Relaxed structures: Cu(001) on W-ended WC(0001) (tungsten carbide structure)

The metal film is strained to fit the substrate, and the learned potential PET-MAD placed it. DFT then relaxed the substrate's upper half and the film's two nearest planes, with the rest of the film rigid.

The substrate's slab alone (21 C and 21 W atoms), relaxed in r2SCAN+rVV10:
42
Lattice="4.36 2.5173 0 -7.2667 7.5518 0 0 0 25.3629" pbc="T T F"
C 1.447 0.84 5.5
C -2.913 3.357 5.5
C -0.007 3.357 5.5
C 2.9 3.357 5.5
C -4.367 5.874 5.5
C -1.46 5.874 5.5
C -2.913 8.392 5.5
W -1.456 2.518 6.59
W 1.45 2.518 6.59
W 4.357 2.518 6.59
W -2.91 5.036 6.59
W -0.003 5.036 6.59
W -4.363 7.553 6.59
W -1.457 7.553 6.59
C 1.453 0.839 8.089
C -2.907 3.356 8.089
C 0 3.356 8.089
C 2.907 3.356 8.089
C -4.36 5.874 8.089
C -1.453 5.874 8.089
C -2.907 8.391 8.089
W -1.454 2.517 9.46
W 1.452 2.517 9.46
W 4.359 2.517 9.46
W -2.908 5.034 9.46
W -0.001 5.034 9.46
W -4.361 7.551 9.46
W -1.454 7.551 9.46
C 1.452 0.838 10.905
C -2.908 3.355 10.905
C -0.001 3.355 10.905
C 2.906 3.355 10.905
C -4.361 5.873 10.905
C -1.454 5.873 10.905
C -2.908 8.39 10.905
W -1.454 2.517 12.259
W 1.453 2.517 12.259
W 4.359 2.517 12.259
W -2.907 5.034 12.259
W -0.001 5.034 12.259
W -4.361 7.551 12.259
W -1.454 7.551 12.259

The strained film alone (32 Cu atoms), relaxed in r2SCAN+rVV10:
32
Lattice="4.36 2.5173 0 -7.2667 7.5518 0 0 0 25.3629" pbc="T T F"
Cu 0.273 0.601 14.598
Cu 2.453 1.86 14.598
Cu -0.999 2.804 14.598
Cu 1.181 4.062 14.598
Cu -2.27 5.006 14.598
Cu -5.722 5.95 14.598
Cu -0.09 6.265 14.598
Cu -3.542 7.209 14.598
Cu 0.727 2.332 16.317
Cu -2.724 3.276 16.317
Cu 2.907 3.59 16.317
Cu -0.544 4.534 16.317
Cu -3.996 5.478 16.317
Cu -1.816 6.737 16.317
Cu -5.268 7.681 16.317
Cu -3.088 8.94 16.317
Cu 0.274 0.602 18.098
Cu 2.454 1.86 18.098
Cu -0.998 2.804 18.098
Cu 1.182 4.063 18.098
Cu -2.269 5.007 18.098
Cu -5.721 5.951 18.098
Cu -0.089 6.266 18.098
Cu -3.541 7.21 18.098
Cu 0.728 2.332 19.879
Cu -2.724 3.276 19.879
Cu 2.908 3.591 19.879
Cu -0.544 4.535 19.879
Cu -3.995 5.479 19.879
Cu -1.815 6.738 19.879
Cu -5.267 7.682 19.879
Cu -3.087 8.94 19.879
